Relaxed surfaces of Cu3SiSe4 (I-42m)

Miller indices refer to the conventional cell with roughly a = 5.5 Å, c = 11.0 Å. A slab's termination, or an adsorbate's site, needn't be the most stable one. Unless it was free, the lattice is the bulk crystal's, which may come from another functional.

A (101) slab (12 Cu, 16 Se and 4 Si atoms), relaxed in r2SCAN with the first 14 atoms held:
32
Lattice="6.7147 0 0 -2.2639 9.9866 0 0 0 23.9276" pbc="T T F"
Se 4.528 2.513 10.103
Se 0.039 7.506 10.103
Cu 3.357 4.489 10.74
Cu -1.132 9.482 10.74
Se 1.105 3.954 11.308
Se 3.331 8.947 11.308
Cu 4.489 0.992 11.964
Cu 0 5.985 11.964
Se 2.24 0.456 12.619
Se 4.465 5.449 12.619
Cu 1.132 2.488 13.187
Cu 3.357 7.481 13.187
Se 5.595 2.038 13.824
Se 1.105 7.031 13.824
Se 1.991 9.036 7.486
Se 0.07 4.353 7.661
Cu 6.123 0.148 8.075
Cu 3.657 0.995 8.607
Cu -1.112 5.986 8.738
Se 1.24 1.136 8.935
Se 3.282 5.964 8.876
Si 0.031 3.054 9.46
Si 2.26 7.905 9.476
Si 4.39 3.954 14.449
Si 0.042 9.041 14.475
Se 4.53 8.606 14.969
Se 2.252 3.467 15.061
Cu 0.662 5.239 15.233
Cu 5.155 0.294 15.291
Cu 5.104 6.621 15.863
Se 0.918 9.866 16.336
Se 5.483 4.485 16.408

A (101) slab (12 Cu, 16 Se and 4 Si atoms), relaxed in r2SCAN with the first 17 atoms held:
32
Lattice="6.7147 0 0 -2.2639 9.9866 0 0 0 23.9276" pbc="T T F"
Se 5.483 4.485 6.269
Se 0.918 9.866 6.341
Cu 5.104 6.621 6.815
Cu 5.155 0.294 7.387
Cu 0.662 5.239 7.445
Se 2.252 3.467 7.617
Se 4.53 8.606 7.708
Si 4.39 3.954 8.229
Si 0.042 9.041 8.203
Se 5.595 2.038 8.853
Se 1.105 7.031 8.853
Cu 1.132 2.488 9.49
Cu 3.357 7.481 9.49
Se 2.24 0.456 10.058
Se 4.465 5.449 10.058
Cu 4.489 0.992 10.714
Cu 0 5.985 10.714
Se 1.173 3.994 11.33
Se 3.282 8.909 11.433
Cu 3.399 4.565 12.004
Cu -1.185 9.57 12.008
Se 4.671 2.58 12.522
Se -0.033 7.53 12.522
Si 0.134 3.127 13.206
Si 2.178 7.889 13.225
Se 1.323 1.219 13.778
Cu -1.158 6.011 13.912
Se 3.232 5.973 13.88
Cu 3.759 1.057 13.986
Cu 6.178 0.125 14.462
Se 0.113 4.447 14.992
Se 2.012 9.102 15.161

A (101) slab with H2O added as an adsorbate (12 Cu, 2 H, 1 O, 16 Se and 4 Si atoms), relaxed in r2SCAN with the first 17 atoms held:
35
Lattice="6.7147 0 0 -2.2639 9.9866 0 0 0 23.9276" pbc="T T F"
Se 1.991 9.036 6.236
Se 0.07 4.353 6.411
Cu 6.123 0.148 6.825
Cu 3.657 0.995 7.357
Cu -1.112 5.986 7.488
Se 3.282 5.964 7.626
Se 1.24 1.136 7.685
Si 0.031 3.054 8.21
Si 2.26 7.905 8.226
Se 4.528 2.513 8.853
Se 0.039 7.506 8.853
Cu 3.357 4.489 9.49
Cu -1.132 9.482 9.49
Se 1.105 3.954 10.058
Se 3.331 8.947 10.058
Cu 4.489 0.992 10.714
Cu 0 5.985 10.714
Se 2.231 0.494 11.393
Se 4.449 5.445 11.385
Cu 1.232 2.604 12.047
Cu 3.405 7.514 11.977
Se 5.635 2.11 12.513
Se 1.106 7.101 12.499
Si 4.463 4.008 13.205
Si 0.048 9.048 13.228
Cu 0.859 5.169 13.761
Se 4.544 8.617 13.754
Cu 5.182 0.322 13.912
Se 2.389 3.437 13.961
Se 5.593 4.855 14.994
Cu 4.19 6.672 14.993
Se 1.007 9.813 15.088
H 1.983 7.742 15.763
H 1.879 6.204 15.986
O 2.495 6.948 16.042

A (101) slab with H2O added as an adsorbate (12 Cu, 2 H, 1 O, 16 Se and 4 Si atoms), relaxed in r2SCAN with the first 17 atoms held:
35
Lattice="6.7147 0 0 -2.2639 9.9866 0 0 0 23.9276" pbc="T T F"
Se 5.483 4.485 6.269
Se 0.918 9.866 6.341
Cu 5.104 6.621 6.815
Cu 5.155 0.294 7.387
Cu 0.662 5.239 7.445
Se 2.252 3.467 7.617
Se 4.53 8.606 7.708
Si 4.39 3.954 8.229
Si 0.042 9.041 8.203
Se 5.595 2.038 8.853
Se 1.105 7.031 8.853
Cu 1.132 2.488 9.49
Cu 3.357 7.481 9.49
Se 2.24 0.456 10.058
Se 4.465 5.449 10.058
Cu 4.489 0.992 10.714
Cu 0 5.985 10.714
Se 1.172 3.996 11.343
Se 3.286 8.919 11.428
Cu 3.418 4.552 12.024
Cu -1.177 9.545 11.984
Se 4.648 2.533 12.522
Se -0.009 7.53 12.532
Si 0.101 3.093 13.188
Si 2.184 7.939 13.237
Se 1.335 1.208 13.726
Cu -1.15 6.016 13.902
Se 3.237 6.011 13.88
Cu 3.757 1.349 14.379
Cu 6.165 0.222 14.5
Se 0.029 4.367 15.021
Se 2.013 9.164 15.162
H 2.928 3.469 15.727
H 4.474 3.42 15.755
O 3.676 2.869 15.855

A (101) slab with H2O added as an adsorbate (12 Cu, 2 H, 1 O, 16 Se and 4 Si atoms), relaxed in r2SCAN with the first 17 atoms held:
35
Lattice="6.7147 0 0 -2.2639 9.9866 0 0 0 23.9276" pbc="T T F"
Se 5.483 4.485 6.269
Se 0.918 9.866 6.341
Cu 5.104 6.621 6.815
Cu 5.155 0.294 7.387
Cu 0.662 5.239 7.445
Se 2.252 3.467 7.617
Se 4.53 8.606 7.708
Si 4.39 3.954 8.229
Si 0.042 9.041 8.203
Se 5.595 2.038 8.853
Se 1.105 7.031 8.853
Cu 1.132 2.488 9.49
Cu 3.357 7.481 9.49
Se 2.24 0.456 10.058
Se 4.465 5.449 10.058
Cu 4.489 0.992 10.714
Cu 0 5.985 10.714
Se 1.152 3.97 11.347
Se 3.304 8.931 11.422
Cu 3.38 4.582 12.007
Cu -1.153 9.529 11.96
Se 4.604 2.573 12.545
Se 0.021 7.531 12.513
Si 0.092 3.07 13.199
Si 2.223 7.932 13.222
Se 1.158 1.106 13.788
Cu -1.133 6.041 13.902
Se 3.264 6.013 13.878
Cu 3.586 1.071 13.983
Se 0.154 4.444 14.961
Cu 5.971 0.603 15.055
Se 1.94 9.128 15.146
H -0.552 2.75 16.398
O 5.935 1.861 16.745
H 5.064 1.956 17.143

A (101) slab with NH3 added as an adsorbate (12 Cu, 3 H, 1 N, 16 Se and 4 Si atoms), relaxed in r2SCAN with the first 17 atoms held:
36
Lattice="6.7147 0 0 -2.2639 9.9866 0 0 0 23.9276" pbc="T T F"
Se 1.991 9.036 6.236
Se 0.07 4.353 6.411
Cu 6.123 0.148 6.825
Cu 3.657 0.995 7.357
Cu -1.112 5.986 7.488
Se 3.282 5.964 7.626
Se 1.24 1.136 7.685
Si 0.031 3.054 8.21
Si 2.26 7.905 8.226
Se 4.528 2.513 8.853
Se 0.039 7.506 8.853
Cu 3.357 4.489 9.49
Cu -1.132 9.482 9.49
Se 1.105 3.954 10.058
Se 3.331 8.947 10.058
Cu 4.489 0.992 10.714
Cu 0 5.985 10.714
Se 2.227 0.495 11.387
Se 4.45 5.442 11.383
Cu 1.23 2.604 12.042
Cu 3.407 7.514 11.978
Se 5.64 2.098 12.514
Se 1.106 7.12 12.503
Si 4.468 3.999 13.198
Si 0.031 9.06 13.228
Cu 0.867 5.159 13.712
Se 4.541 8.586 13.776
Cu 5.203 0.313 13.934
Se 2.394 3.432 13.954
Se 5.612 4.858 14.971
Cu 4.151 6.648 15.048
Se 0.981 9.883 15.065
H 1.944 7.651 15.84
H 1.904 6.02 16.032
N 2.497 6.84 16.139
H 2.679 6.953 17.131

A (101) slab with NH3 added as an adsorbate (12 Cu, 3 H, 1 N, 16 Se and 4 Si atoms), relaxed in r2SCAN with the first 17 atoms held:
36
Lattice="6.7147 0 0 -2.2639 9.9866 0 0 0 23.9276" pbc="T T F"
Se 5.483 4.485 6.269
Se 0.918 9.866 6.341
Cu 5.104 6.621 6.815
Cu 5.155 0.294 7.387
Cu 0.662 5.239 7.445
Se 2.252 3.467 7.617
Se 4.53 8.606 7.708
Si 4.39 3.954 8.229
Si 0.042 9.041 8.203
Se 5.595 2.038 8.853
Se 1.105 7.031 8.853
Cu 1.132 2.488 9.49
Cu 3.357 7.481 9.49
Se 2.24 0.456 10.058
Se 4.465 5.449 10.058
Cu 4.489 0.992 10.714
Cu 0 5.985 10.714
Se 1.172 3.993 11.341
Se 3.282 8.918 11.425
Cu 3.428 4.534 12.023
Cu -1.175 9.534 11.973
Se 4.645 2.515 12.549
Se -0.01 7.525 12.532
Si 0.103 3.084 13.182
Si 2.185 7.932 13.227
Se 1.337 1.199 13.712
Cu -1.145 5.999 13.899
Se 3.247 6.01 13.871
Cu 6.166 0.217 14.477
Cu 3.765 1.42 14.494
Se 0.072 4.376 15.006
Se 2.013 9.169 15.145
H 2.794 3.481 15.716
N 3.594 2.88 15.909
H 4.428 3.468 15.878
H 3.489 2.54 16.858

A (101) slab (12 Cu, 16 Se and 4 Si atoms), relaxed in r2SCAN with the first 17 atoms held:
32
Lattice="6.7147 0 0 -2.2639 9.9866 0 0 0 23.9276" pbc="T T F"
Se 1.991 9.036 6.236
Se 0.07 4.353 6.411
Cu 6.123 0.148 6.825
Cu 3.657 0.995 7.357
Cu -1.112 5.986 7.488
Se 3.282 5.964 7.626
Se 1.24 1.136 7.685
Si 0.031 3.054 8.21
Si 2.26 7.905 8.226
Se 4.528 2.513 8.853
Se 0.039 7.506 8.853
Cu 3.357 4.489 9.49
Cu -1.132 9.482 9.49
Se 1.105 3.954 10.058
Se 3.331 8.947 10.058
Cu 4.489 0.992 10.714
Cu 0 5.985 10.714
Se 2.234 0.517 11.347
Se 4.46 5.403 11.427
Cu 1.182 2.58 12.021
Cu 3.416 7.483 11.965
Se 5.592 2.067 12.51
Se 1.116 7.109 12.536
Si 4.398 3.939 13.248
Si 0.062 9.109 13.204
Se 4.566 8.641 13.73
Se 2.256 3.515 13.9
Cu 0.667 5.315 13.947
Cu 5.183 0.327 13.991
Cu 5.128 6.624 14.573
Se 0.948 9.942 15.057
Se 5.532 4.5 15.165
